Relaxed structures: C2/m BiS2(10-1) on F-43m InP(100)

2 cells of BiS2(10-1) on 6 of InP(100), with [010] along [01-1]; the film is strained by +3.5% and −1.8% in the plane and −0.7% along its normal. The learned potential PET-MAD placed the film on the substrate, for up to three pairs of terminations. DFT then relaxed up to 6 Å on each side of the interface, with the rest of the substrate held and the rest of the film rigid, and the same atoms of each slab alone.

The interface (32 Bi, 48 In, 48 P and 64 S atoms), relaxed in r2SCAN+rVV10:
192
Lattice="0 8.3241 0 -12.4861 -4.162 0 0 0 57.6" pbc="T T F"
In -8.325 0.005 6.694
In -0.001 0.005 6.694
In -4.163 4.167 6.694
P -8.323 -2.378 6.899
P -4.161 1.784 6.899
P -8.323 2.387 6.901
P 0.001 2.387 6.901
P 0.001 5.946 6.899
P -4.161 6.549 6.901
In -10.404 -2.082 8.454
In -6.247 -2.082 8.455
In -10.409 2.08 8.455
In -6.242 2.08 8.454
In -2.084 2.08 8.455
In -2.08 6.242 8.454
P -10.398 -0.002 9.943
P -6.25 -0.001 9.942
P -2.074 -0.002 9.943
P -10.412 4.161 9.942
P -6.236 4.16 9.943
P -2.088 4.161 9.942
In -8.324 0 11.406
In -4.162 0 11.406
In 0 0 11.406
In -8.324 4.162 11.406
In -4.162 4.162 11.406
In 0 4.162 11.406
P -8.324 -2.081 12.877
P -8.324 2.081 12.877
P -4.162 2.081 12.877
P 0 2.081 12.877
P -4.162 6.243 12.877
P 0 6.243 12.877
In -10.405 -2.081 14.349
In -6.243 -2.081 14.349
In -10.405 2.081 14.349
In -6.243 2.081 14.349
In -2.081 2.081 14.349
In -2.081 6.243 14.349
P -10.405 0 15.82
P -6.243 0 15.82
P -2.081 0 15.82
P -10.405 4.162 15.82
P -6.243 4.162 15.82
P -2.081 4.162 15.82
In -8.324 0 17.292
In -4.162 0 17.292
In 0 0 17.292
In -8.324 4.162 17.292
In -4.162 4.162 17.292
In 0 4.162 17.292
P -8.324 -2.081 18.763
P -8.324 2.081 18.763
P -4.162 2.081 18.763
P 0 2.081 18.763
P -4.162 6.243 18.763
P 0 6.243 18.763
In -10.405 -2.081 20.235
In -6.243 -2.081 20.235
In -10.405 2.081 20.235
In -6.243 2.081 20.235
In -2.081 2.081 20.235
In -2.081 6.243 20.235
P -10.405 0 21.706
P -6.243 0 21.706
P -2.081 0 21.706
P -10.405 4.162 21.706
P -6.243 4.162 21.706
P -2.081 4.162 21.706
In -8.324 0 23.178
In -4.162 0 23.178
In 0 0 23.178
In -8.324 4.162 23.178
In -4.162 4.162 23.178
In 0 4.162 23.178
P -8.282 -2.096 24.586
P -8.283 2.096 24.585
P -4.142 2.051 24.591
P -4.141 6.274 24.592
P -0.054 2.062 24.785
P -0.055 6.262 24.785
In -10.307 -2.156 26.072
In -6.204 2.074 26.089
In -10.306 2.153 26.073
In -6.202 6.254 26.091
In -2.237 1.986 26.258
In -2.236 6.339 26.26
P -6.935 0.003 27.399
P -5.514 4.163 27.362
P -10.082 -0.003 27.589
P -2.524 4.162 27.621
P -10.001 4.16 27.713
P -2.631 0.002 27.869
In -0.049 4.158 27.951
In -7.532 4.164 28.689
In -5.057 0.008 28.927
Bi -10.039 -2.045 29.81
Bi -10.042 2.046 29.808
S -0.46 2.322 29.888
S -0.458 6.008 29.883
S -7.529 -2.201 30.298
S -7.529 2.211 30.305
Bi -2.328 4.163 30.39
Bi -1.821 -0.002 30.456
S -4.186 1.838 30.631
S -4.186 6.494 30.626
S -9.931 -0.001 31.643
S -10.015 4.158 31.594
S -11.775 0.007 32.531
S -11.857 4.169 32.488
S -4.907 1.986 32.578
S -4.901 6.33 32.575
Bi -6.983 -0.028 32.947
Bi -7.004 4.132 32.854
S -1.773 2.075 33.435
S -1.774 6.221 33.433
S -8.55 -2.111 33.913
S -8.551 2.089 33.913
Bi -11.833 -2.064 34.412
Bi -11.835 2.08 34.41
Bi -2.839 -0.032 35.019
Bi -2.839 4.13 35.019
S -6.063 -0.023 35.416
S -6.063 4.139 35.416
S -0.404 0.013 35.934
S -0.404 4.176 35.934
Bi -7.656 -2.115 36.376
Bi -7.656 2.047 36.376
S -9.701 -0.039 36.501
S -9.701 4.122 36.501
S -2.898 2.038 36.994
S -2.898 6.2 36.994
S -4.702 2.123 37.975
S -4.702 6.286 37.975
S -10.385 0.04 38.457
S -10.385 4.202 38.457
Bi -12.426 -2.07 38.589
Bi -12.426 2.092 38.589
S -7.198 -0.02 39.031
S -7.198 4.143 39.031
S -1.534 0.008 39.549
S -1.534 4.17 39.549
Bi -4.766 0.027 39.951
Bi -4.766 4.189 39.951
Bi -8.272 -2.113 40.645
Bi -8.272 2.049 40.645
S -11.497 -2.104 41.041
S -11.497 2.058 41.041
S -5.837 2.095 41.56
S -5.837 6.257 41.56
Bi -0.603 -0.034 42.002
Bi -0.603 4.128 42.002
S -2.648 2.041 42.127
S -2.648 6.204 42.127
S -8.332 -0.043 42.619
S -8.332 4.119 42.619
S -10.135 0.043 43.601
S -10.135 4.205 43.601
S -3.332 2.121 44.082
S -3.332 6.283 44.082
Bi -5.373 0.011 44.214
Bi -5.373 4.173 44.214
S -0.145 2.062 44.657
S -0.145 6.223 44.657
S -6.968 -2.073 45.175
S -6.968 2.089 45.175
Bi -10.199 -2.054 45.577
Bi -10.199 2.108 45.577
Bi -1.349 -0.106 46.113
Bi -1.349 4.056 46.113
S -4.465 -0.025 46.674
S -4.465 4.137 46.674
S -11.376 0.018 47.102
S -11.376 4.18 47.102
Bi -6.131 -1.889 47.761
S -8.185 -0.076 47.782
Bi -6.131 2.273 47.761
S -8.185 4.086 47.782
S -1.343 2.037 48.061
S -1.343 6.199 48.061
S -3.095 2.253 49.096
S -3.095 6.415 49.096
Bi -11.228 -1.486 49.592
Bi -11.228 2.676 49.592
S -8.958 0.062 49.692
S -8.958 4.224 49.692
S -5.617 -0.244 50.313
S -5.617 3.918 50.313
Bi -3.29 0.127 50.845
Bi -3.29 4.288 50.845
S -12.4 -3.892 50.904
S -12.4 0.27 50.904

The strained slab of C2/m BiS2(10-1) alone (32 Bi and 64 S atoms), relaxed in r2SCAN+rVV10:
96
Lattice="0 8.3241 0 -12.4861 -4.162 0 0 0 34.56" pbc="T T F"
Bi -9.748 -2.212 6.718
S -0.599 1.818 6.708
Bi -9.747 1.951 6.719
S -0.601 5.978 6.707
S -7.434 -1.868 7.273
S -7.434 2.294 7.273
S -4.06 1.965 7.869
S -4.061 6.127 7.869
Bi -1.833 3.551 8.004
Bi -1.834 7.711 8.004
S -9.965 -0.173 8.492
S -9.966 3.99 8.492
S -11.713 0.038 9.524
S -11.714 4.2 9.525
Bi -6.876 -0.172 9.823
S -4.84 2.121 9.781
Bi -6.876 3.991 9.823
S -4.84 6.283 9.781
S -1.651 2.066 10.495
S -1.651 6.228 10.495
S -8.548 -2.064 10.887
S -8.548 2.098 10.887
Bi -11.682 -1.969 11.505
Bi -11.681 2.193 11.505
Bi -2.834 -0.033 12.006
Bi -2.834 4.129 12.006
S -6.059 -0.023 12.402
S -6.059 4.139 12.402
S -0.399 0.013 12.92
S -0.399 4.175 12.92
Bi -7.651 -2.115 13.363
Bi -7.651 2.047 13.363
S -9.696 -0.04 13.488
S -9.696 4.122 13.488
S -2.893 2.038 13.98
S -2.893 6.2 13.98
S -4.697 2.123 14.962
S -4.697 6.285 14.962
S -10.38 0.04 15.443
S -10.38 4.202 15.443
Bi -12.421 -2.07 15.575
Bi -12.421 2.092 15.575
S -7.193 -0.02 16.017
S -7.193 4.142 16.017
S -1.53 0.008 16.536
S -1.53 4.17 16.536
Bi -4.761 0.027 16.938
Bi -4.761 4.189 16.938
Bi -8.267 -2.114 17.631
Bi -8.267 2.048 17.631
S -11.492 -2.104 18.028
S -11.492 2.058 18.028
S -5.832 2.094 18.546
S -5.832 6.256 18.546
Bi -0.599 -0.034 18.988
Bi -0.599 4.128 18.988
S -2.643 2.041 19.114
S -2.643 6.203 19.114
S -8.327 -0.043 19.606
S -8.327 4.119 19.606
S -10.13 0.042 20.587
S -10.13 4.204 20.587
S -3.328 2.121 21.069
S -3.328 6.283 21.069
Bi -5.368 0.011 21.201
Bi -5.368 4.173 21.201
S -0.14 2.061 21.643
S -0.14 6.223 21.643
S -6.963 -2.073 22.162
S -6.963 2.089 22.162
Bi -10.194 -2.054 22.564
Bi -10.194 2.108 22.564
Bi -1.344 -0.106 23.099
Bi -1.344 4.056 23.099
S -4.46 -0.025 23.661
S -4.46 4.136 23.661
S -11.371 0.017 24.088
S -11.371 4.179 24.088
Bi -6.126 -1.89 24.747
Bi -6.126 2.272 24.747
S -8.181 -0.077 24.769
S -8.181 4.086 24.769
S -1.338 2.037 25.047
S -1.338 6.199 25.047
S -3.09 2.253 26.083
S -3.09 6.415 26.083
Bi -11.223 -1.486 26.578
Bi -11.223 2.676 26.578
S -8.953 0.061 26.679
S -8.953 4.223 26.679
S -5.613 -0.245 27.3
S -5.613 3.917 27.3
Bi -3.285 0.126 27.832
Bi -3.285 4.288 27.832
S -12.395 -3.892 27.891
S -12.395 0.27 27.891

The interface (32 Bi, 48 In, 48 P and 64 S atoms), relaxed in r2SCAN+rVV10:
192
Lattice="0 8.3241 0 -12.4861 -4.162 0 0 0 60.48" pbc="T T F"
P -8.32 -2.136 6.981
P -12.482 2.026 6.981
P -4.158 2.026 6.981
In -9.93 -2.075 8.803
In -6.722 -2.071 8.814
In -10.884 2.091 8.814
In -5.768 2.087 8.803
In -2.56 2.091 8.814
In -1.606 6.25 8.803
P -10.405 0.005 10.212
P -6.248 0.008 10.215
P -2.081 0.005 10.212
P -10.41 4.17 10.215
P -6.243 4.167 10.212
P -2.086 4.17 10.215
In -8.328 0.025 11.71
In -4.164 -0.025 11.706
In -0.003 0.025 11.71
In -8.326 4.137 11.706
In -0.002 4.137 11.706
In -4.165 4.187 11.71
P -8.324 -2.081 13.175
P -8.324 2.081 13.175
P -4.162 2.081 13.175
P 0 2.081 13.175
P -4.162 6.243 13.175
P 0 6.243 13.175
In -10.405 -2.081 14.646
In -6.243 -2.081 14.646
In -10.405 2.081 14.646
In -6.243 2.081 14.646
In -2.081 2.081 14.646
In -2.081 6.243 14.646
P -10.405 0 16.118
P -6.243 0 16.118
P -2.081 0 16.118
P -10.405 4.162 16.118
P -6.243 4.162 16.118
P -2.081 4.162 16.118
In -8.324 0 17.589
In -4.162 0 17.589
In 0 0 17.589
In -8.324 4.162 17.589
In -4.162 4.162 17.589
In 0 4.162 17.589
P -8.324 -2.081 19.061
P -8.324 2.081 19.061
P -4.162 2.081 19.061
P 0 2.081 19.061
P -4.162 6.243 19.061
P 0 6.243 19.061
In -10.405 -2.081 20.532
In -6.243 -2.081 20.532
In -10.405 2.081 20.532
In -6.243 2.081 20.532
In -2.081 2.081 20.532
In -2.081 6.243 20.532
P -10.405 0 22.004
P -6.243 0 22.004
P -2.081 0 22.004
P -10.405 4.162 22.004
P -6.243 4.162 22.004
P -2.081 4.162 22.004
In -8.324 0 23.475
In -4.162 0 23.475
In 0 0 23.475
In -8.324 4.162 23.475
In -4.162 4.162 23.475
In 0 4.162 23.475
P -8.324 -2.081 24.947
P -8.324 2.081 24.947
P -4.162 2.081 24.947
P 0 2.081 24.947
P -4.162 6.243 24.947
P 0 6.243 24.947
In -10.406 -2.053 26.376
In -6.244 2.024 26.424
In -2.083 2.012 26.433
In -10.405 2.174 26.409
In -2.076 6.257 26.4
In -6.253 -2.075 26.473
P -10.392 0.04 27.764
P -6.287 4.088 27.904
P -1.968 4.147 27.856
P -10.482 4.262 27.865
P -2.125 -0.052 27.962
P -6.164 0.014 28.042
In -4.062 4.269 29.188
In -8.381 0.057 29.302
In -12.363 0.331 29.345
In -8.428 4.153 29.37
In -0.044 0.036 29.485
In -4.093 -0.597 29.554
S -8.419 -2.028 30.772
P -8.991 2.078 30.816
P -0.106 2.36 30.775
P -4.989 5.726 30.918
Bi -11.701 2.259 31.436
S -2.444 -0.209 31.565
S -1.891 3.124 31.62
Bi -10.401 -1.098 32.294
S -7.79 1.95 32.453
Bi -3.236 5.943 32.864
S -4.821 3.286 33.399
S -4.999 -0.547 33.642
Bi -2.765 1.555 33.624
S -10.385 -3.221 33.825
S -10.291 1.24 34.147
S -12.176 -2.941 34.83
S -12.161 1.103 35.024
S -5.523 3.156 35.349
Bi -7.715 1.167 35.543
S -5.585 -0.958 35.574
Bi -7.519 5.287 35.572
S -2.269 3.229 35.997
S -2.334 7.4 35.955
S -9.17 -1.023 36.526
S -9.162 3.255 36.54
Bi -12.271 -0.95 36.899
Bi -12.417 3.171 36.913
Bi -3.391 1.13 37.609
Bi -3.391 5.292 37.609
S -6.616 1.139 38.006
S -6.616 5.301 38.006
S -0.956 1.175 38.524
S -0.956 5.338 38.524
Bi -8.209 -0.953 38.966
Bi -8.209 3.209 38.966
S -10.254 -3.039 39.091
S -10.254 1.122 39.091
S -3.451 -0.962 39.583
S -3.451 3.2 39.583
S -5.254 -0.876 40.565
S -5.254 3.286 40.565
S -10.938 -2.96 41.046
S -10.938 1.202 41.046
Bi -0.493 3.254 41.178
Bi -0.493 7.416 41.178
S -7.75 1.143 41.621
S -7.75 5.304 41.621
S -2.087 1.17 42.139
S -2.087 5.332 42.139
Bi -5.319 1.189 42.541
Bi -5.319 5.351 42.541
Bi -8.825 -0.951 43.234
Bi -8.825 3.211 43.234
S -12.049 -0.942 43.631
S -12.049 3.22 43.631
S -6.39 -0.905 44.149
S -6.39 3.256 44.149
Bi -1.156 1.128 44.591
Bi -1.156 5.29 44.591
S -3.201 -0.959 44.717
S -3.201 3.203 44.717
S -8.884 1.119 45.209
S -8.884 5.281 45.209
S -10.688 -2.957 46.191
S -10.688 1.205 46.191
S -3.885 -0.879 46.672
S -3.885 3.283 46.672
Bi -5.926 1.173 46.804
Bi -5.926 5.335 46.804
S -0.697 3.224 47.246
S -0.697 7.386 47.246
S -7.52 -0.911 47.765
S -7.52 3.251 47.765
Bi -10.752 -0.892 48.167
Bi -10.752 3.27 48.167
Bi -1.901 1.056 48.702
Bi -1.901 5.218 48.702
S -5.018 1.137 49.264
S -5.018 5.299 49.264
S -11.929 -2.982 49.691
S -11.929 1.18 49.691
Bi -6.683 -0.727 50.35
S -8.738 1.086 50.372
Bi -6.683 3.435 50.35
S -8.738 5.248 50.372
S -1.895 3.199 50.651
S -1.895 7.361 50.651
S -3.647 -0.747 51.686
S -3.647 3.415 51.686
Bi -11.78 -0.324 52.181
Bi -11.78 3.838 52.181
S -9.51 -2.938 52.282
S -9.51 1.223 52.282
S -6.17 0.918 52.903
S -6.17 5.08 52.903
Bi -3.843 1.289 53.435
Bi -3.843 5.451 53.435
S -0.466 1.432 53.494
S -0.466 5.594 53.494
